Relaxed surfaces of BeSn2ZnAs4 (I-4)

Miller indices refer to the conventional cell with roughly a = 5.7 Å, c = 11.5 Å. A slab's termination, or an adsorbate's site, needn't be the most stable one. Unless it was free, the lattice is the bulk crystal's, which may come from another functional.

A (211) slab (20 As, 5 Be, 10 Sn and 5 Zn atoms), relaxed in r2SCAN with the first 15 atoms held:
40
Lattice="7.0566 0 0 0.0764 10.7455 0 0 0 26.6886" pbc="T T F"
As 2.555 2.149 11.245
Sn 3.605 8.454 11.518
As 1.152 9.185 12.043
Sn 2.403 4.617 12.144
As 7.043 5.614 12.443
Zn 1.202 0.781 12.769
As 5.919 1.521 12.844
Be 0.076 7.69 13.395
As 4.958 8.294 13.747
Sn 5.931 3.853 14.02
As 3.479 4.584 14.545
Sn 4.73 0.017 14.646
As 2.314 1.014 14.945
Zn 3.605 6.926 15.271
As 1.265 7.666 15.346
Sn 4.96 4.078 7.258
As 2.283 4.116 7.355
As 1.013 0.012 7.693
As 7.079 6.745 8.395
Zn 3.212 10.316 8.47
Be 1.974 5.819 8.766
Sn 1.227 2.365 8.962
As 5.804 2.995 9.537
Sn 0.18 9.052 9.551
As 4.895 10.228 10.071
Zn 6.034 5.4 10.171
As 3.604 6.118 10.329
Be 4.719 1.611 10.921
Be 2.466 3.075 15.967
As 0.251 3.648 16.322
Sn 1.277 9.958 16.596
Sn 0.264 6.159 17.141
As 5.809 10.738 17.109
Zn 5.5 2.441 17.41
As 4.928 7.086 17.42
Be 4.44 9.138 17.918
As 3.282 2.904 18.167
Sn 3.376 5.408 18.52
As 2.449 9.327 18.889
As 1.534 7.062 19.365

A (100) slab (16 As, 4 Be, 8 Sn and 4 Zn atoms), relaxed in r2SCAN:
32
Lattice="5.7304 0 0 0 11.5546 0 0 0 26.1773" pbc="T T F"
As 4.644 10.819 7.206
As 0.599 1.101 7.25
Sn 2.688 0.178 8.823
Sn 5.2 3.1 8.811
Zn 5.335 9.199 8.886
Be 3.442 5.091 9.314
As 4.36 7.082 9.863
As 1.593 4.19 10.073
As 1.258 10.132 10.361
As 4.276 1.386 10.567
Sn 0.144 5.727 11.63
Sn 2.94 8.57 11.589
Be 5.657 11.513 11.661
Zn 2.79 2.847 11.758
As 1.249 1.343 12.903
As 4.486 10.151 13.027
As 4.11 4.374 13.15
As 1.616 7.12 13.274
Zn 0.075 8.624 14.419
Be 2.939 5.735 14.517
Sn 2.721 11.505 14.547
Sn 5.656 2.793 14.589
As 4.319 7.164 15.61
As 1.607 4.355 15.817
As 1.273 9.967 16.105
As 4.236 1.305 16.315
Be 5.154 10.868 16.863
Zn 3.261 3.422 17.292
Sn 0.177 5.955 17.354
Sn 3.396 8.877 17.366
As 2.266 6.878 18.927
As 3.951 5.042 18.972

A (211) slab (40 As, 10 Be, 20 Sn and 10 Zn atoms), relaxed in r2SCAN with the first 30 atoms held:
80
Lattice="10.7458 0 0 -0.1004 14.1129 0 0 0 26.7896" pbc="T T F"
As 2.117 4.517 11.245
As 2.067 11.573 11.245
Sn 8.429 3.512 11.518
Sn 8.379 10.568 11.518
As 9.142 5.97 12.043
As 9.092 13.026 12.043
Sn 4.584 4.686 12.144
Sn 4.534 11.743 12.144
As 5.614 0.053 12.443
As 5.564 7.11 12.443
As 1.512 1.149 12.844
Zn 0.739 5.86 12.769
As 1.462 8.205 12.844
Zn 0.689 12.917 12.769
Be 7.64 7.035 13.395
Be 7.59 14.091 13.395
As 8.279 2.158 13.747
As 8.228 9.214 13.747
Sn 3.845 1.153 14.02
Sn 3.795 8.209 14.02
As 4.559 3.61 14.545
As 4.508 10.667 14.545
Sn 0 2.327 14.646
Sn -0.05 9.383 14.646
As 0.98 4.75 14.945
As 0.93 11.807 14.945
Zn 6.901 3.501 15.271
As 7.624 5.846 15.346
Zn 6.851 10.558 15.271
As 7.574 12.902 15.346
Sn 3.986 9.234 7.249
As 4.057 11.889 7.401
As 10.627 5.978 7.661
As -0.051 13.11 7.704
As 3.732 3.732 7.852
Zn 10.251 3.836 8.426
As 6.467 6.814 8.405
As 6.702 14.082 8.383
Zn 10.298 10.979 8.502
Be 5.549 4.796 8.83
Be 5.787 12.147 8.802
Sn 2.248 5.703 8.92
Sn 2.32 13.103 8.936
As 3.182 1.634 9.5
Sn 8.872 6.832 9.503
As 2.896 8.235 9.465
Sn 8.977 13.982 9.556
As 10.071 9.222 10.018
Zn 5.461 1.005 10.145
As 10.229 2.22 10.09
Zn 5.287 8.068 10.158
As 6.035 10.505 10.341
As 6.107 3.385 10.428
Be 1.63 2.372 10.931
Be 1.484 9.347 10.857
Be 3.036 4.635 15.967
Be 2.999 11.692 15.974
As 3.597 13.912 16.345
As 3.668 6.816 16.359
Sn 9.942 5.914 16.467
Sn 9.86 12.854 16.578
As 10.715 1.252 17.077
As -0.035 8.396 17.128
Sn 6.135 14.027 17.154
Sn 6.19 6.726 17.288
Zn 2.371 1.529 17.443
Zn 2.438 8.617 17.444
As 7.019 9.193 17.4
As 6.937 2.377 17.506
Be 9.066 2.539 17.815
Be 9.047 9.732 17.929
As 3.057 3.733 18.1
As 2.849 10.853 18.165
Sn 5.364 10.789 18.474
As 9.45 4.539 18.697
As 9.247 11.729 18.891
Sn 1.367 5.464 19.203
As 6.977 12.644 19.347
As 7.293 5.612 19.48
Sn 5.537 3.403 19.553

A (110) slab (12 As, 3 Be, 6 Sn and 3 Zn atoms), relaxed in r2SCAN with the first 8 atoms held:
24
Lattice="7.0566 0 0 -2.4032 6.6348 0 0 0 24.7186" pbc="T T F"
As 2.478 5.942 11.192
Be 0 0 11.291
Sn 2.327 3.317 11.291
As -0.09 2.281 11.389
As -1.327 5.76 13.107
Sn 3.528 0 13.317
Zn -1.202 3.317 13.317
As 3.516 2.604 13.527
As 0.056 2.676 7.041
As 2.115 5.665 6.969
Sn 6.694 0.151 7.656
Be 2.046 3.568 7.732
As 3.396 2.418 9.065
Zn 1.234 6.586 9.127
Sn 5.841 3.333 9.243
As -1.136 5.931 9.495
As 0.202 2.617 15.267
Be 2.397 3.296 15.412
As 2.238 5.586 15.449
Sn 4.646 6.633 15.35
Zn 3.216 0.254 16.899
Sn 5.504 3.484 16.95
As 3.208 2.586 17.448
As -1.318 5.959 17.638

A (101) slab (24 As, 6 Be, 12 Sn and 6 Zn atoms), relaxed in r2SCAN with the first 22 atoms held:
48
Lattice="7.0566 0 0 -2.4032 10.4736 0 0 0 29.6813" pbc="T T F"
As 3.541 2.891 11.589
As -1.189 8.128 11.589
Zn 1.202 2.601 12.274
Zn 3.528 7.838 12.274
As 0.09 4.749 12.693
As 2.416 9.986 12.693
Sn 4.73 4.169 13.557
Sn 0 9.406 13.557
As 1.327 1.217 14.297
As 3.654 6.453 14.297
Sn 5.931 0.5 14.841
Sn 1.202 5.737 14.841
As 4.578 2.583 15.651
As -0.152 7.819 15.651
Be 2.403 2.068 16.124
Be 4.73 7.304 16.124
As 1.214 3.925 16.722
As 3.541 9.162 16.722
Zn 5.931 3.635 17.408
Zn 1.202 8.872 17.408
As 2.493 0.546 17.827
As 4.819 5.783 17.827
As 2.332 3.962 7.469
As 5.243 7.772 7.871
Zn 3.289 1.904 8.002
Sn -0.223 3.25 8.116
Sn 2.393 8.024 8.13
As -1.243 5.721 9.214
As 1.442 10.447 9.2
Sn -1.127 9.793 9.598
Sn 3.397 4.765 9.749
As -0.084 1.561 10.349
As 2.094 6.858 10.526
Be 4.823 1.047 10.984
Be -0.02 6.321 11.045
Sn -2.32 10.448 18.642
Sn 2.429 5.165 18.722
As 6.026 2.212 19.418
As 1.261 7.439 19.43
Sn 3.54 1.576 20.053
Sn -1.169 6.598 20.054
As 4.504 8.789 20.727
Be 0.085 3.532 20.812
As 2.39 3.776 20.948
Be 2.246 8.763 20.899
Zn -0.687 9.727 21.768
As 5.748 4.811 21.877
As 1.47 10.433 22.121

A (112) slab (16 As, 4 Be, 8 Sn and 4 Zn atoms), relaxed in r2SCAN with the first 16 atoms held:
32
Lattice="7.0566 0 0 0 8.1041 0 0 0 25.2687" pbc="T T F"
As 2.416 3.954 10.457
As 5.981 6.288 10.619
As 2.175 0.099 10.801
As 5.868 1.816 10.78
Be 0 0 11.494
Zn 3.528 2.026 11.494
Sn 0 4.052 11.494
Sn 3.528 6.078 11.494
As 0.09 8.006 13.775
As 3.654 2.236 13.936
As 6.905 4.151 14.119
As 3.541 5.868 14.098
Sn 4.73 0 14.811
Sn 1.202 2.026 14.811
Be 4.73 4.052 14.811
Zn 1.202 6.078 14.811
As 3.779 0.147 6.849
As 0.359 2.248 7.067
Zn 4.689 6.277 7.814
Be 1.21 4.016 8.087
As 3.439 4.17 8.133
Sn 1.551 0.16 8.232
Sn 5.093 1.997 8.232
As 0.003 6.01 8.246
As 4.938 4.116 17.023
As 1.384 6.174 17.238
As 4.677 0.003 17.426
As 1.337 1.89 17.421
Zn 5.976 2.03 17.522
Be 2.452 8.064 17.503
Sn 2.638 4.086 18.413
Sn 6.071 6.044 18.511

A (121) slab (20 As, 5 Be, 10 Sn and 5 Zn atoms), relaxed in r2SCAN with the first 15 atoms held:
40
Lattice="7.0566 0 0 -0.0764 10.7455 0 0 0 26.6463" pbc="T T F"
As 4.502 5.279 11.205
Be 2.327 4.6 11.375
As 3.578 9.326 11.865
Sn 1.125 8.437 12
As 2.416 2.451 12.144
Sn 0 1.528 12.626
As 1.138 5.946 12.788
Zn 5.855 5.364 13.251
As 6.829 9.88 13.707
Be 4.653 9.201 13.877
As 5.981 3.181 14.367
Sn 3.528 2.292 14.502
As 4.743 7.051 14.646
Sn 2.327 6.128 15.128
As 3.465 10.547 15.29
As 4.429 4.598 7.239
As 3.786 6.979 7.585
Sn 2.483 3.056 8.175
As 2.357 0.528 8.347
Zn 1.594 6.996 8.6
Be 0.399 0.152 9.282
As 1.078 4.781 9.432
Sn 5.728 3.828 9.484
As 0.075 8.644 9.572
Sn 4.653 7.628 10.05
As 5.831 1.316 10.242
Zn 3.427 0.736 10.652
Zn 1.124 10.068 15.767
As 2.162 3.743 16.241
Be 6.984 3.04 16.41
As 1.097 7.793 16.737
Sn 5.739 6.712 17.111
As 0.051 0.894 17.215
Sn 4.66 0.029 17.686
Zn 3.888 3.416 17.996
As 6.097 4.327 18.05
Be 2.756 7.955 18.04
As 4.642 8.368 18.88
As 3.534 1.539 19.5
Sn 0.891 1.788 19.574

A (102) slab (24 As, 6 Be, 12 Sn and 6 Zn atoms), relaxed in r2SCAN with the first 16 atoms held:
48
Lattice="5.7304 0 0 0 16.2745 0 0 0 24.7611" pbc="T T F"
As 1.354 0.127 11.208
Zn 2.865 2.051 11.407
As 1.651 4.184 11.394
Be 2.865 6.12 11.407
Sn 2.865 10.188 11.407
Sn 2.865 14.257 11.407
As 1.511 7.957 11.518
As 1.214 12.21 11.506
As 4.219 6.246 13.243
Sn 0 0.033 13.441
Sn 0 4.102 13.441
Zn 0 8.17 13.441
As 4.516 10.304 13.428
Be 0 12.239 13.441
As 4.08 2.055 13.54
As 4.377 14.076 13.553
As 1.314 4.142 7.033
As 1.385 8.297 7.081
As 1.349 11.897 7.13
As 1.065 16.204 7.275
Zn 2.462 6.238 7.702
Sn 2.521 1.993 7.813
Be 2.492 10.093 7.812
Sn 2.469 14.053 7.766
As 4.241 10.298 9.182
Sn 0.017 4.14 9.338
Sn 0.065 8.17 9.287
Zn 0.08 12.196 9.272
As 4.52 14.324 9.348
Be 0 16.25 9.357
As 4.454 1.845 9.506
As 4.102 6.149 9.476
As 1.429 12.369 15.25
As 1.673 0.165 15.488
Be 2.905 2.111 15.528
Sn 2.855 10.157 15.47
As 1.512 3.909 15.605
Sn 2.938 6.123 15.574
As 1.233 8.122 15.552
Zn 2.917 14.311 15.554
Be 5.355 8.16 17.045
Sn 5.33 0.222 17.078
Zn 5.316 4.187 17.087
Sn 5.372 12.207 17.087
As 3.926 2.234 17.608
As 4.347 6.312 17.713
As 4.204 10 17.747
As 4.09 14.316 17.815

A (114) slab (20 As, 5 Be, 10 Sn and 5 Zn atoms), relaxed in r2SCAN with the first 12 atoms held:
40
Lattice="8.1041 0 0 4.052 9.9525 0 0 0 26.0481" pbc="T T F"
As 5.868 2.685 11.844
Zn 2.026 0.081 11.852
Sn 6.078 0.081 11.852
As 2.236 2.525 11.959
As 8.203 6.031 12.856
Be 4.052 3.408 13.028
Sn 8.104 3.408 13.028
As 3.954 5.689 13.1
Sn 6.078 6.734 14.204
Zn 10.13 6.734 14.204
As 5.868 9.338 14.196
As 10.34 9.178 14.311
As 5.947 9.638 7.014
Sn 4.91 7.136 7.21
As 8.502 1.527 7.544
As 10.223 7.909 7.58
As 4.354 2.535 7.93
Be 3.878 9.489 8.438
Sn 8.315 9.869 8.377
Sn 2.071 3.022 9.234
As 6.201 5.982 9.423
As 9.926 6.11 9.394
Zn 5.65 3.613 9.619
Be 8.035 6.732 10.646
As 4.159 9.286 10.588
Sn 4.042 6.694 10.731
As 7.99 8.972 10.809
As 3.932 2.725 15.211
Sn 4.077 0.102 15.418
Be 8.072 0.108 15.4
As 8.081 2.408 15.478
Zn 6.024 3.507 16.035
As 9.808 5.861 16.552
As 6.166 5.885 16.742
Sn 2.02 3.179 17.067
Sn 3.841 7.133 17.213
Be 8.043 7.106 17.185
As 11.839 9.609 17.709
As 8.327 9.178 17.882
Zn 6.047 9.51 17.907
